Relaxed surfaces of BTaO4 (I41/a)

Miller indices refer to the conventional cell with roughly a = 4.4 Å, c = 9.7 Å. A slab's termination, or an adsorbate's site, needn't be the most stable one. Unless it was free, the lattice is the bulk crystal's, which may come from another functional.

A (112) slab (8 B, 32 O and 8 Ta atoms), relaxed in r2SCAN:
48
Lattice="5.9355 0 0 0 6.2095 0 0 0 26.7415" pbc="T T F"
O 1.48 4.78 7.622
O 0.036 2.758 8.255
O 4.339 0.401 8.715
Ta 1.543 3.911 9.087
O 3.722 4.184 9.081
O 2.395 1.963 9.319
Ta 4.638 2.288 9.376
B 4.07 5.532 9.466
O 2.01 5.752 10.033
B 1.705 0.97 10.09
O 0.271 1.162 10.26
O 5.834 3.696 10.524
O 4.31 5.744 10.886
O 4.202 2.031 11.383
O 2.443 3.581 11.366
O 2.083 1.119 11.693
B 5.806 3.941 11.944
B 2.923 2.365 11.994
Ta 5.714 0.792 12.145
O 0.664 5.174 12.147
Ta 2.785 5.338 12.056
O 0.325 2.618 12.711
O 4.529 4.234 12.73
O 4.142 0.503 13.282
O 2.857 2.602 13.459
O 0.739 0.486 14.031
O 2.47 5.081 14.012
Ta 1.285 2.313 14.597
O 0.4 4.141 14.595
B 4.076 0.74 14.748
Ta 4.214 3.976 14.686
B 1.193 5.373 14.797
O 4.916 1.986 15.049
O 2.797 1.074 15.359
O 4.556 5.734 15.375
O 2.689 3.57 15.856
O 1.164 5.619 16.218
O 0.793 1.942 16.482
B 5.294 2.134 16.651
O 4.989 3.562 16.709
B 2.929 3.782 17.275
Ta 2.361 0.816 17.365
O 4.603 1.142 17.422
O 3.277 5.13 17.66
Ta 5.456 5.403 17.655
O 2.66 2.703 18.026
O 1.027 0.347 18.486
O 5.519 4.534 19.12
